Relaxed crystal structures

SrC2 (Cmce), relaxed in HSE06+D3:
{"group": "Cmce", "cell": {"a": 5.716, "b": 6.727, "c": 5.734}, "sites": [["Sr", "4a", 0, 0, 0], ["C", "8f", 0, 0.4078, 0.0119]]}

SrC2 (Cmce), relaxed in r2SCAN:
{"group": "Cmce", "cell": {"a": 5.791, "b": 6.793, "c": 5.818}, "sites": [["Sr", "4a", 0, 0, 0], ["C", "8f", 0, 0.4086, 0.0141]]}

HgI2 (Cmce), relaxed in HSE06+D3:
{"group": "Cmce", "cell": {"a": 4.861, "b": 7.031, "c": 13.559}, "sites": [["Hg", "4a", 0, 0, 0], ["I", "8f", 0, 0.2798, 0.1309]]}

BaSe2 (Cmce), relaxed in HSE06+D3:
{"group": "Cmce", "cell": {"a": 6.16, "b": 7.389, "c": 8.606}, "sites": [["Ba", "4a", 0, 0, 0], ["Se", "8f", 0, 0.416, 0.1167]]}

CO2 (Cmce), relaxed in HSE06+D3:
{"group": "Cmce", "cell": {"a": 5.613, "b": 5.003, "c": 6.59}, "sites": [["C", "4a", 0, 0, 0], ["O", "8f", 0, 0.187, 0.1027]]}

BaC2 (Cmce), relaxed in r2SCAN:
{"group": "Cmce", "cell": {"a": 6.162, "b": 7.156, "c": 6.293}, "sites": [["Ba", "4a", 0, 0, 0], ["C", "8f", 0, 0.4167, 0.0312]]}

KO2 (Cmce), relaxed in HSE06+D3:
{"group": "Cmce", "cell": {"a": 5.328, "b": 6.256, "c": 6.431}, "sites": [["K", "4a", 0, 0, 0], ["O", "8f", 0, 0.4301, 0.0761]]}

RbO2 (Immm), relaxed in HSE06+D3:
{"group": "Immm", "cell": {"a": 3.851, "b": 4.321, "c": 6.987}, "sites": [["Rb", "2a", 0, 0, 0], ["O", "4i", 0, 0, 0.406]]}

CsO2 (Immm), relaxed in HSE06+D3:
{"group": "Immm", "cell": {"a": 4.109, "b": 4.603, "c": 7.32}, "sites": [["Cs", "2a", 0, 0, 0], ["O", "4i", 0, 0, 0.4104]]}

KO2 (Immm), relaxed in HSE06+D3:
{"group": "Immm", "cell": {"a": 3.648, "b": 4.086, "c": 6.721}, "sites": [["K", "2a", 0, 0, 0], ["O", "4i", 0, 0, 0.4022]]}

KO2 (C2/c), relaxed in HSE06+D3:
{"group": "C2/c", "cell": {"a": 7.914, "b": 4.078, "c": 7.299, "beta": 116.98}, "sites": [["K", "4e", 0, 0.1785, 0.25], ["O", "8f", 0.3152, 0.1837, -0.0203]]}
